Relaxed surfaces of Ir8WTl (Cmcm)

Miller indices refer to the conventional cell with roughly a = 3.9 Å, b = 86.4 Å, c = 3.9 Å. A slab's termination, or an adsorbate's site, needn't be the most stable one. Unless it was free, the lattice is the bulk crystal's, which may come from another functional.

A (041) slab (96 Ir, 12 Tl and 12 W atoms), relaxed in r2SCAN with the first 72 atoms held:
120
Lattice="3.8637 0 0 -1.9319 43.5479 0 0 0 30.0185" pbc="T T F"
Ir 0 3.036 11.64
Ir 0 12.836 11.836
Ir 0 34.861 11.791
Ir 1.932 1.13 11.984
Tl 0 23.015 11.964
Ir 1.932 33.009 12.125
Ir 1.932 10.937 12.179
Ir 1.932 42.832 12.317
Ir 0 9.099 12.51
Ir 0 31.044 12.479
Tl 0 18.991 12.69
Ir 0 40.844 12.675
W 1.932 29.13 12.825
Ir 1.932 7.117 12.868
W 1.932 38.982 13.011
Ir 1.932 16.858 13.074
Ir 0 27.376 13.141
W 0 5.252 13.204
Ir 0 37.117 13.348
W 0 15.103 13.391
Ir 1.932 3.389 13.54
Tl 1.932 25.243 13.526
Ir 1.932 13.19 13.736
Ir 1.932 35.134 13.705
Ir 0 1.402 13.898
Ir 0 33.297 14.037
Ir 0 11.225 14.09
Ir 0 43.103 14.231
Tl 1.932 21.219 14.251
Ir 1.932 9.372 14.424
Ir 1.932 31.398 14.379
Ir 1.932 41.198 14.575
Ir 0 29.505 14.72
Ir 0 7.462 14.769
Ir 0 39.326 14.913
Ir 0 17.199 14.976
Ir 1.932 27.721 15.042
Ir 1.932 5.594 15.106
Ir 1.932 37.458 15.25
Ir 1.932 15.415 15.298
Ir 0 3.722 15.443
Ir 0 13.521 15.64
Ir 0 35.547 15.594
Ir 1.932 1.816 15.787
Tl 0 23.701 15.767
Ir 1.932 33.694 15.928
Ir 1.932 11.623 15.982
Ir 1.932 43.518 16.12
Ir 0 9.785 16.313
Ir 0 31.73 16.283
Tl 0 19.676 16.493
Ir 0 41.53 16.479
W 1.932 29.816 16.628
Ir 1.932 7.803 16.671
W 1.932 39.668 16.814
Ir 1.932 17.544 16.878
Ir 0 28.062 16.944
W 0 5.938 17.007
W 0 15.789 17.194
Ir 0 37.803 17.151
Ir 1.932 4.075 17.343
Tl 1.932 25.929 17.329
Ir 1.932 13.876 17.539
Ir 1.932 35.82 17.508
Ir 0 2.088 17.702
Ir 0 33.983 17.84
Ir 0 11.911 17.893
Ir 1.932 0.241 18.035
Tl 1.932 21.905 18.055
Ir 1.932 10.058 18.228
Ir 1.932 32.084 18.182
Ir 1.932 41.884 18.378
Ir 0 15.488 7.231
Tl 0 18.196 7.528
Ir 1.932 13.884 7.765
Ir 0 12.054 8.178
Ir 1.932 10.203 8.502
Ir 0 8.344 8.8
Ir 1.932 6.421 9.145
Ir 1.932 16.083 9.152
W 0 4.535 9.465
W 0 14.342 9.49
Ir 1.932 2.698 9.826
Ir 1.932 12.438 9.972
Ir 0 0.768 10.171
Tl 1.931 18.782 10.192
Ir 0 10.506 10.275
Ir 1.932 8.646 10.626
Ir 0 42.45 10.559
Ir 0 6.711 10.943
Ir 1.932 40.576 10.904
Ir 0 16.486 11.099
Ir 0 38.661 11.239
Ir 1.932 4.887 11.289
Ir 1.932 14.718 11.496
Ir 1.932 36.746 11.58
Ir 0 8.173 18.439
Ir 0 30.202 18.523
Ir 0 40.033 18.729
Ir 1.932 6.259 18.78
Ir 1.932 28.434 18.919
Ir 0 4.343 19.115
Ir 1.932 38.208 19.076
Ir 0 36.274 19.392
Ir 1.932 2.47 19.459
Ir 1.932 34.414 19.743
Ir 0 0.604 19.848
Tl 0.001 26.138 19.826
Ir 0 32.481 20.046
Ir 0 42.222 20.193
W 1.932 30.578 20.529
W 1.932 40.385 20.554
Ir 0 28.837 20.867
Ir 0 38.499 20.873
Ir 1.932 36.576 21.218
Ir 0 34.717 21.516
Ir 1.932 32.865 21.841
Ir 0 31.036 22.254
Tl 1.932 26.723 22.49
Ir 1.932 29.432 22.787
